Relaxed point defects in Hg3BeS4 (I-42m)

Each is one defect in a periodic cell, named by the atoms that it adds and removes. Nearby atoms may have rearranged, and its site needn't be the most stable one. Unless it was free, the lattice is the bulk crystal's, which may come from another functional.

Hg in place of one S atom (Be6Hg19S23, charge +2), loosely relaxed in r2SCAN:
48
Lattice="2.8306 -8.4918 -5.595 2.8306 8.4918 -5.595 8.4918 -2.8306 5.595" pbc="T T T"
Hg 5.687 -2.871 -8.41
S 6.879 -4.465 -6.851
S 4.439 -1.242 -6.83
S 10.038 -1.235 -6.798
Hg 6.898 1.247 -6.842
S 4.469 4.378 -6.814
Be 5.661 -5.651 -5.594
Hg 8.454 -2.914 -5.634
Be 5.339 -0.314 -5.254
S 6.937 -6.84 -4.406
S 4.483 -4.366 -4.401
S 10.118 -4.4 -4.368
S 12.484 -1.258 -4.385
S 6.897 -1.246 -4.357
S 4.397 1.231 -4.353
S 10.075 1.219 -4.354
S 4.418 6.849 -4.407
S 6.879 4.397 -4.347
Hg 5.973 -8.692 -3.089
Hg 2.635 -5.385 -3.116
Hg 8.563 -5.682 -2.833
Hg 2.751 -0.01 -2.767
Hg 8.457 0.003 -2.778
Hg 5.675 2.753 -2.756
Hg 8.5 5.657 -2.758
Hg 5.65 -2.852 -2.721
Hg 11.272 -2.829 -2.748
Hg 11.326 2.817 -2.74
S 7.372 -4.009 -1.282
S 9.696 -7.29 -1.237
S 4.053 -1.596 -1.222
S 9.711 -1.581 -1.212
S 1.596 1.633 -1.216
S 7.308 1.623 -1.206
S 9.733 4.062 -1.212
Hg 11.252 -5.656 -0.06
Hg 5.714 -0.011 -0.075
Be 8.465 -8.475 -0.011
Be 2.867 -2.852 -0.011
Be 8.517 -2.802 0.033
Hg 11.256 0.028 -0.032
Be 8.518 2.857 0.045
Hg 5.951 -5.373 0.276
S 9.701 -4.078 1.244
S 7.244 -1.624 1.237
S 9.714 1.616 1.257
Hg 8.475 -0.017 2.775
Hg 8.495 -2.797 5.525

Hg in place of one S atom (Be6Hg19S23, charge -2), loosely relaxed in r2SCAN:
48
Lattice="2.8306 -8.4918 -5.595 2.8306 8.4918 -5.595 8.4918 -2.8306 5.595" pbc="T T T"
Hg 5.977 2.242 -8.634
Hg 5.678 -2.739 -8.334
S 6.921 -4.414 -6.903
S 9.841 -1.007 -6.944
S 4.736 4.241 -6.907
S 4.348 -1.182 -6.785
Hg 6.824 1.39 -5.913
Hg 8.426 -2.734 -5.683
Be 5.704 -5.558 -5.637
Be 11.216 -0.007 -5.645
Hg 3.048 2.93 -5.62
Be 5.68 5.575 -5.521
Be 5.33 -0.167 -5.219
S 6.963 -6.843 -4.526
S 10.145 -4.342 -4.494
S 12.415 -1.31 -4.518
S 4.42 -4.381 -4.439
S 4.406 6.842 -4.436
S 10.142 1.154 -4.319
S 6.931 4.438 -4.349
S 6.733 -1.372 -4.221
S 4.188 1.131 -4.053
Hg 8.606 -5.728 -2.993
Hg 5.247 -8.047 -2.911
Hg 8.467 -0.085 -2.906
Hg 5.753 2.783 -2.91
Hg 11.201 -2.737 -2.765
Hg 11.43 2.572 -2.695
Hg 8.29 5.785 -2.713
Hg 5.541 -3.079 -2.607
Hg 2.58 -0.096 -2.491
S 7.785 -3.724 -1.526
S 9.69 4.001 -1.408
S 9.671 -7.293 -1.296
S 7.307 1.579 -1.263
S 4.068 -1.657 -1.118
S 9.839 -1.427 -1.094
S 1.483 1.679 -1.098
Hg 6.133 -5.555 -0.701
Hg 11.217 -5.663 -0.061
Be 8.528 2.863 -0.068
Hg 5.769 -0.039 -0.033
Be 8.637 -2.739 0.082
Hg 11.166 5.487 0.053
S 9.76 1.686 1.208
S 9.691 -4.105 1.319
S 7.291 -1.626 1.293
Hg 8.604 0.034 2.731

Hg in place of one S atom (Be6Hg19S23, charge -4), loosely relaxed in r2SCAN:
48
Lattice="2.8306 -8.4918 -5.595 2.8306 8.4918 -5.595 8.4918 -2.8306 5.595" pbc="T T T"
Hg 5.737 -2.561 -8.542
Hg 6.176 2.73 -7.906
S 6.854 -4.396 -7.204
S 4.204 -1.361 -6.794
S 10.091 -1.32 -6.686
Hg 7.042 0.214 -6.709
S 4.354 4.557 -6.553
Be 5.7 -5.522 -5.88
Hg 8.322 -2.865 -5.857
Hg 13.946 -2.846 -5.574
Be 11.343 -0.18 -5.505
Hg 7.858 2.618 -5.356
Be 5.433 5.906 -5.393
Be 5.394 -0.461 -5.306
S 7.268 -6.564 -4.939
S 4.481 -4.391 -4.65
S 10.183 -4.378 -4.479
S 12.705 -1.122 -4.296
S 4.418 1.086 -4.327
S 10.227 1.083 -4.327
S 4.426 7.324 -4.327
S 6.657 -1.631 -4.079
S 6.621 4.903 -4.073
Hg 8.43 -0.132 -3.154
Hg 5.917 2.757 -2.98
Hg 8.481 -5.307 -2.924
Hg 11.397 -2.696 -2.89
Hg 6.101 -7.442 -2.791
Hg 2.679 0 -2.808
Hg 11.398 2.613 -2.764
Hg 5.384 -3.366 -2.509
S 9.449 -7.389 -1.407
S 7.388 1.51 -1.353
S 9.695 4.015 -1.36
S 1.541 1.669 -1.323
S 3.93 -1.648 -1.23
S 9.685 -1.644 -1.25
S 7.288 -4.219 -1.06
Hg 11.094 -5.907 -0.223
Hg 5.7 -0.136 -0.203
Hg 11.34 -0.096 -0.143
Be 8.523 2.818 -0.081
Be 8.511 -2.901 -0.006
S 9.675 -4.16 1.231
S 7.315 -1.597 1.175
S 9.746 1.659 1.164
Hg 8.492 0.176 2.749
Hg 5.724 -2.637 2.843

Hg in place of one S atom (Be6Hg19S23, charge -1, atomic moments summing to 0.6 μB), relaxed in r2SCAN:
48
Lattice="2.8306 -8.4918 -5.595 2.8306 8.4918 -5.595 8.4918 -2.8306 5.595" pbc="T T T"
Hg 5.69 -2.783 -8.415
S 6.919 -4.418 -6.93
S 9.869 -1 -6.933
S 4.729 4.202 -6.901
S 4.387 -1.216 -6.816
Hg 6.856 1.389 -5.935
Be 5.711 -5.562 -5.655
Hg 8.481 -2.786 -5.748
Hg 2.934 2.917 -5.702
Be 11.255 0.001 -5.644
Be 5.67 5.59 -5.572
Be 5.327 -0.277 -5.227
S 6.934 -6.835 -4.501
S 4.425 -4.373 -4.474
S 10.135 -4.359 -4.466
S 12.466 -1.285 -4.503
S 4.402 6.846 -4.472
S 6.793 -1.375 -4.268
S 6.903 4.52 -4.288
S 4.243 1.128 -4.183
S 10.232 1.131 -4.228
Hg 3.248 -6.258 -3.063
Hg 8.56 -5.697 -2.963
Hg 5.264 -8.126 -2.884
Hg 8.44 -0.032 -2.873
Hg 5.742 2.787 -2.907
Hg 11.272 -2.747 -2.796
Hg 5.529 -3.025 -2.68
Hg 8.38 5.834 -2.712
Hg 2.612 -0.056 -2.62
Hg 11.49 2.654 -2.609
S 7.544 -3.889 -1.384
S 9.693 4.022 -1.388
S 9.662 -7.278 -1.299
S 7.282 1.588 -1.255
S 4.04 -1.64 -1.189
S 9.773 -1.518 -1.167
S 1.531 1.677 -1.162
Hg 11.218 -5.663 -0.058
Be 8.518 2.864 -0.064
Hg 6.131 -5.453 -0.02
Hg 5.675 -0.021 -0.038
Hg 11.225 5.556 0.013
Be 8.574 -2.758 0.055
S 7.269 -1.592 1.246
S 9.741 1.653 1.179
S 9.662 -4.107 1.276
Hg 8.557 0.034 2.747

Be in place of one S atom (Be7Hg18S23, charge +2), loosely relaxed in r2SCAN:
48
Lattice="2.8306 -8.4918 -5.595 2.8306 8.4918 -5.595 8.4918 -2.8306 5.595" pbc="T T T"
Hg 5.625 -0.047 -11.108
Hg 5.857 -3.023 -8.66
Hg 8.105 0.526 -8.203
Hg 6.049 2.396 -8.202
S 9.997 -1.056 -6.988
S 4.61 -0.95 -6.913
S 4.655 4.242 -6.919
S 6.91 -4.358 -6.826
Be 6.508 -0.314 -6.69
Hg 8.763 -2.934 -5.913
Be 5.699 -5.591 -5.596
Be 4.984 -0.189 -5.051
S 6.861 -0.858 -4.747
S 6.824 -6.881 -4.365
S 4.432 -4.392 -4.393
S 10.178 -4.387 -4.403
S 12.618 -1.118 -4.411
S 10.142 1.251 -4.408
S 6.924 4.385 -4.383
S 4.551 6.916 -4.405
S 4.156 1.393 -4.23
Hg 8.544 -5.686 -2.971
Hg 11.321 -2.661 -2.902
Hg 8.41 0.091 -2.907
Hg 5.701 2.773 -2.768
Hg 2.627 0.022 -2.656
Hg 11.447 2.713 -2.69
Hg 5.49 -3.034 -2.647
S 7.41 -3.972 -1.367
S 9.683 -7.267 -1.347
S 9.689 -1.521 -1.349
S 9.764 4.065 -1.325
S 4.068 -1.567 -1.245
S 7.271 1.603 -1.212
S 1.56 1.676 -1.137
Hg 11.22 0.129 -0.203
Be 8.498 -8.471 -0.092
Be 8.54 -2.742 -0.061
Be 2.885 -2.868 -0.046
Hg 5.645 0.022 0.041
Be 8.544 2.887 -0.046
Hg 11.063 -5.886 0.252
Hg 6.028 -5.344 0.274
S 9.717 -4.036 1.203
S 7.294 -1.583 1.183
S 9.689 1.628 1.196
Hg 5.668 -2.729 2.79
Hg 8.546 -0.045 2.783

Be in place of one S atom (Be7Hg18S23, charge -2), loosely relaxed in r2SCAN:
48
Lattice="2.8306 -8.4918 -5.595 2.8306 8.4918 -5.595 8.4918 -2.8306 5.595" pbc="T T T"
Hg 5.621 0.049 -11.012
Hg 5.693 -2.598 -8.444
Hg 5.575 1.913 -7.216
S 6.855 -4.346 -6.902
S 4.577 4.4 -6.892
S 4.184 -1.261 -6.833
S 10.31 -1.202 -6.825
Be 7.323 0.687 -6.28
Hg 8.609 -2.793 -6.074
Be 5.716 -5.575 -5.597
Be 5.179 0.072 -5.572
Be 5.627 5.663 -5.571
Hg 2.84 -2.985 -5.488
Be 11.477 -0.104 -5.473
S 6.947 -0.757 -4.882
S 6.976 -6.869 -4.518
S 10.036 -4.422 -4.47
S 4.452 6.932 -4.466
S 4.36 -4.619 -4.313
S 10.299 1.148 -4.32
S 4.158 1.284 -4.259
S 6.875 4.552 -4.343
S 12.748 -1.137 -4.184
Hg 11.215 -2.764 -2.994
Hg 8.476 0.08 -2.944
Hg 5.684 2.868 -2.947
Hg 8.49 -5.709 -2.85
Hg 5.42 -8.067 -2.723
Hg 2.647 -0.074 -2.702
Hg 11.344 2.755 -2.733
Hg 5.396 -3.299 -2.575
S 7.415 -3.973 -1.287
S 9.724 -1.504 -1.296
S 7.27 1.647 -1.312
S 9.722 -7.297 -1.238
S 4.077 -1.615 -1.237
S 1.613 1.666 -1.201
S 9.768 4.078 -1.246
Hg 5.645 -5.84 -0.33
Hg 5.721 -0.01 -0.087
Hg 11.238 0.211 -0.112
Be 8.571 -2.744 -0.034
Be 8.497 2.889 -0.047
S 9.702 -4.071 1.201
S 7.331 -1.559 1.182
S 9.68 1.703 1.24
Hg 5.715 -2.821 2.739
Hg 8.538 0.022 2.801

Be in place of one S atom (Be7Hg18S23, charge -4), loosely relaxed in r2SCAN:
48
Lattice="2.8306 -8.4918 -5.595 2.8306 8.4918 -5.595 8.4918 -2.8306 5.595" pbc="T T T"
Hg 5.591 0.027 -10.973
Hg 5.632 -2.663 -8.455
Be 6.571 1.023 -7.19
S 5.295 -0.441 -6.971
S 6.845 -4.314 -6.915
S 10.085 -1.371 -6.911
S 4.438 4.453 -6.831
Be 5.635 -5.527 -5.69
Hg 8.41 -2.691 -5.639
Be 11.23 -0.238 -5.602
Hg 3.023 2.846 -5.585
Be 5.571 5.694 -5.589
Hg 7.683 1.937 -5.417
Be 5.84 0.117 -5.102
S 4.379 -4.148 -4.729
S 6.949 -6.759 -4.59
S 9.998 -4.456 -4.476
S 10.108 1.153 -4.404
S 6.891 4.471 -4.429
S 4.491 6.977 -4.404
S 12.397 -1.336 -4.303
S 6.932 -1.28 -4.056
S 4.423 1.232 -4.078
Hg 3.331 -5.711 -2.912
Hg 8.453 -5.674 -2.765
Hg 5.627 -3.245 -2.756
Hg 2.615 -0.116 -2.774
Hg 8.544 5.557 -2.838
Hg 8.748 -0.049 -2.685
Hg 5.776 3.021 -2.701
Hg 5.672 -8.015 -2.602
Hg 11.31 -3.065 -2.649
S 4.018 -1.688 -1.304
S 9.531 -7.435 -1.227
S 1.557 1.638 -1.238
S 7.302 1.561 -1.244
S 9.743 3.99 -1.242
S 7.227 -4.165 -1.1
S 9.81 -1.617 -1.049
Hg 11.414 -5.33 -0.918
Hg 5.557 -0.047 -0.1
Be 8.439 -2.849 0.028
Be 8.472 2.825 -0.011
S 9.655 -4.111 1.174
S 7.223 -1.571 1.185
S 9.719 1.609 1.238
Hg 8.539 -5.75 2.734
Hg 8.408 0.063 2.84

Be in place of one S atom (Be7Hg18S23, charge +1, atomic moments summing to 0.7 μB), loosely relaxed in r2SCAN:
48
Lattice="2.8306 -8.4918 -5.595 2.8306 8.4918 -5.595 8.4918 -2.8306 5.595" pbc="T T T"
Hg 8.023 0.299 -8.023
S 4.533 4.381 -6.97
S 10.158 -1.153 -6.936
S 6.939 -4.337 -6.789
S 4.535 -1.037 -6.782
Be 6.521 -0.814 -6.557
Hg 8.891 -2.998 -5.913
Be 5.673 -5.598 -5.576
Hg 14.057 -2.759 -5.451
Be 5.013 -0.093 -5.032
S 6.825 -0.884 -4.54
S 10.054 1.317 -4.543
S 4.508 6.954 -4.476
S 4.44 -4.359 -4.404
S 6.891 4.419 -4.444
S 6.737 -6.915 -4.293
S 10.184 -4.462 -4.316
S 12.703 -0.991 -4.253
S 4.164 1.452 -4.182
Hg 3.112 5.413 -3.128
Hg 11.407 -2.675 -2.968
Hg 8.408 -5.667 -2.888
Hg 5.748 -2.783 -2.935
Hg 8.631 0.244 -2.791
Hg 5.802 2.847 -2.789
Hg 2.63 -0.01 -2.639
Hg 3.505 -5.808 -2.301
S 7.331 -3.934 -1.351
S 9.74 -1.559 -1.357
S 9.668 -7.267 -1.324
S 4.085 -1.612 -1.324
S 9.749 4.092 -1.269
S 7.242 1.597 -1.163
S 1.559 1.695 -1.169
Hg 5.569 -5.692 -0.333
Hg 11.279 0.107 -0.237
Be 2.834 -2.838 -0.089
Be 8.515 -2.735 -0.082
Be 8.544 -8.514 -0.012
Be 8.543 2.87 -0.015
Hg 5.501 0.018 0.071
Hg 11.104 -5.844 0.191
S 7.283 -1.537 1.146
S 9.715 -3.999 1.17
S 9.717 1.597 1.191
Hg 8.477 -5.681 2.75
Hg 5.715 -2.844 2.659
Hg 8.506 -0.018 2.779

Be in place of one S atom (Be7Hg18S23, charge -1, atomic moments summing to 0.7 μB), relaxed in r2SCAN:
48
Lattice="2.8306 -8.4918 -5.595 2.8306 8.4918 -5.595 8.4918 -2.8306 5.595" pbc="T T T"
Hg 5.665 0.034 -11.013
Hg 5.649 -2.604 -8.456
Hg 5.558 1.89 -7.336
S 6.832 -4.355 -6.914
S 10.264 -1.208 -6.876
S 4.159 -1.266 -6.842
S 4.558 4.416 -6.83
Be 7.267 0.714 -6.26
Hg 8.584 -2.818 -6.075
Be 5.702 -5.577 -5.588
Be 5.141 0.052 -5.577
Hg 2.828 -3.002 -5.481
Be 11.44 -0.081 -5.505
Be 5.653 5.671 -5.516
S 6.933 -0.727 -4.9
S 6.994 -6.848 -4.506
S 10.049 -4.384 -4.49
S 6.942 4.416 -4.436
S 4.344 -4.633 -4.301
S 10.256 1.169 -4.327
S 4.153 1.297 -4.285
S 4.543 6.991 -4.301
S 12.715 -1.14 -4.217
Hg 11.204 -2.738 -2.971
Hg 8.579 -5.68 -2.873
Hg 8.461 0.086 -2.909
Hg 5.654 2.871 -2.935
Hg 5.628 -7.983 -2.66
Hg 2.651 -0.067 -2.716
Hg 11.368 2.757 -2.73
Hg 5.345 -3.262 -2.582
S 7.397 -3.973 -1.316
S 9.689 -1.506 -1.29
S 7.26 1.671 -1.304
S 9.709 -7.299 -1.247
S 4.062 -1.596 -1.21
S 1.609 1.65 -1.187
S 9.792 4.092 -1.222
Hg 5.799 -5.885 -0.431
Hg 5.747 -0.016 -0.09
Hg 11.213 0.204 -0.102
Be 8.545 -2.759 -0.013
Be 8.507 2.898 -0.037
S 9.694 -4.081 1.201
S 7.31 -1.577 1.206
S 9.664 1.7 1.257
Hg 5.686 -2.906 2.719
Hg 8.532 -0.008 2.809

Be in place of one S atom (Be7Hg18S23, charge -3, atomic moments summing to 0.7 μB), loosely relaxed in r2SCAN:
48
Lattice="2.8306 -8.4918 -5.595 2.8306 8.4918 -5.595 8.4918 -2.8306 5.595" pbc="T T T"
Hg 5.631 -2.711 -8.495
Be 6.587 0.998 -7.124
S 6.834 -4.284 -6.903
S 9.927 -1.203 -6.929
S 5.337 -0.473 -6.926
S 4.514 4.368 -6.886
Be 5.635 -5.528 -5.696
Hg 8.379 -2.654 -5.58
Be 11.208 -0.178 -5.61
Hg 3.04 2.81 -5.597
Be 5.609 5.658 -5.604
Hg 14.037 -2.798 -5.436
Hg 7.772 1.929 -5.411
Be 5.819 0.068 -5.052
S 4.373 -4.183 -4.678
S 7.001 -6.736 -4.611
S 9.988 -4.437 -4.483
S 4.459 6.962 -4.45
S 10.121 1.186 -4.365
S 6.908 4.455 -4.429
S 12.37 -1.332 -4.297
S 4.442 1.247 -4.064
S 6.933 -1.28 -3.984
Hg 3.295 -5.802 -2.992
Hg 5.569 -7.931 -2.881
Hg 2.626 -0.104 -2.755
Hg 8.427 5.674 -2.784
Hg 8.483 -5.638 -2.738
Hg 5.632 -3.269 -2.707
Hg 8.808 -0.062 -2.656
Hg 5.776 3.048 -2.689
Hg 11.318 -3.145 -2.628
S 4.03 -1.681 -1.292
S 7.305 1.568 -1.271
S 9.7 4.032 -1.278
S 9.55 -7.431 -1.239
S 1.546 1.64 -1.235
S 7.214 -4.217 -1.062
S 9.825 -1.665 -1.049
Hg 11.427 -5.349 -0.87
Hg 5.63 -0.078 -0.126
Be 8.453 2.838 -0.03
Be 8.431 -2.881 0.051
S 9.696 -4.121 1.173
S 7.226 -1.594 1.22
S 9.717 1.608 1.194
Hg 8.567 -5.696 2.782
Hg 8.43 0.074 2.811

One Be vacancy (Be15Hg48S64, charge -2), relaxed in r2SCAN:
127
Lattice="0 -11.3224 -11.19 -11.3224 0 -11.19 11.3224 0 -11.19" pbc="T T T"
Hg 0.006 -11.31 -33.413
Hg 2.786 -11.252 -30.714
S 1.225 -10.09 -29.191
Hg -2.794 -8.5 -27.738
S -1.187 -10.119 -26.792
S 4.434 -10.103 -26.76
S 1.216 -6.889 -26.756
Hg 8.501 -11.321 -25.163
Hg -2.757 -11.245 -25.23
Hg -0.073 -8.555 -25.215
Hg -5.641 -8.512 -25.165
Hg 5.609 -8.52 -25.197
Hg -2.802 -5.67 -25.167
Hg 2.803 -5.708 -25.205
Hg -0.004 -2.82 -25.156
S -4.052 -9.724 -23.6
S 1.624 -9.702 -23.633
S 7.266 -9.701 -23.627
S -1.586 -7.251 -23.594
S 4.069 -7.25 -23.604
S 1.621 -4.058 -23.628
Hg 0.007 -11.313 -22.437
Be -2.831 -8.477 -22.398
Be 2.836 -8.487 -22.403
Hg 5.673 -11.289 -22.334
Hg -5.655 -5.653 -22.338
Hg 0.033 -5.651 -22.336
Hg 5.668 -5.652 -22.323
S -7.263 -9.708 -21.179
S -1.604 -9.712 -21.166
S 7.28 -7.269 -21.153
S -1.606 -4.055 -21.179
S 4.051 -4.044 -21.152
S 4.055 -9.694 -21.14
S 9.697 -9.686 -21.131
S -4.047 -7.266 -21.143
S 1.633 -7.267 -21.14
S 1.634 -1.623 -21.133
Hg -2.825 -11.314 -19.584
Hg -5.68 -8.505 -19.588
Hg -0.002 -8.493 -19.591
Hg -8.507 -5.676 -19.579
Hg -2.813 -5.64 -19.582
Hg 5.617 -2.789 -19.551
Hg -11.242 -8.526 -19.538
Hg 5.71 -8.521 -19.547
Hg 8.527 -5.708 -19.539
Hg 2.796 -5.608 -19.54
Hg -0.071 -2.777 -19.533
Hg -2.783 -0.055 -19.517
S -4.419 -10.08 -18.019
S 1.237 -10.081 -18.015
S 6.907 -10.089 -17.997
S -6.87 -6.871 -18.021
S -1.226 -6.891 -18.02
S 4.443 -6.878 -18.043
S 10.113 -6.894 -18.004
S -4.443 -4.438 -18.023
S 1.223 -4.41 -18.002
S 6.891 -4.427 -18.042
S -1.215 -1.216 -17.996
S 4.427 -1.214 -18.003
Hg -8.519 -8.514 -16.916
Hg -2.8 -2.791 -16.921
Be -5.665 -11.309 -16.808
Be 0.007 -11.315 -16.808
Be 5.679 -11.32 -16.807
Be -5.655 -5.654 -16.789
Be 5.669 -5.653 -16.833
Be 0.001 -5.643 -16.808
Hg -2.842 -8.465 -16.738
Hg 2.855 -8.462 -16.743
Hg -8.467 -2.836 -16.738
Hg 8.48 -2.839 -16.746
Hg 2.813 -2.799 -16.553
S -1.215 -10.095 -15.561
S 4.441 -10.099 -15.561
S 1.22 -6.88 -15.559
S 6.867 -6.855 -15.555
S 4.467 -4.455 -15.557
S -1.208 -4.421 -15.571
S 10.112 -4.43 -15.561
S -4.426 -1.209 -15.567
S 1.203 -1.189 -15.6
S 6.89 -1.212 -15.56
S -4.447 -6.868 -15.535
S -6.865 -4.443 -15.536
Hg 2.827 -11.311 -13.974
Hg 0.004 -8.492 -13.966
Hg -2.796 -5.601 -14.016
Hg 2.808 -5.638 -13.978
Hg -5.609 -2.792 -14.004
Hg 0.072 -2.754 -14.036
Hg 5.647 -2.804 -13.974
Hg 2.773 -0.073 -14.032
S 1.603 -9.717 -12.411
S -1.609 -7.247 -12.436
S 4.073 -7.247 -12.445
S -4.056 -4.057 -12.416
S 1.599 -4.05 -12.41
S 7.262 -4.059 -12.442
S -7.254 -1.603 -12.434
S -1.609 -1.606 -12.442
S 4.072 -1.584 -12.402
S 9.731 -1.587 -12.408
Be -2.819 -8.487 -11.217
Be 2.849 -8.472 -11.23
Hg -0.019 -5.645 -11.154
Be -8.489 -2.82 -11.217
Be -2.821 -2.821 -11.213
Be 2.846 -2.831 -11.207
Be 8.489 -2.833 -11.227
Hg -5.654 -0.011 -11.149
S 1.617 -7.252 -9.996
S 4.056 -4.048 -9.952
S -4.045 -1.618 -9.954
S 1.614 -1.601 -9.977
S 7.276 -1.601 -9.986
S -1.624 -4.046 -9.949
Hg 0.007 -2.82 -8.401
Hg 5.683 -2.805 -8.401
Hg 2.824 0.001 -8.394
S 1.239 -4.414 -6.827
S -1.224 -1.225 -6.828
S 4.432 -1.225 -6.831
Be 0.014 -5.664 -5.617
S 1.224 -1.216 -4.369
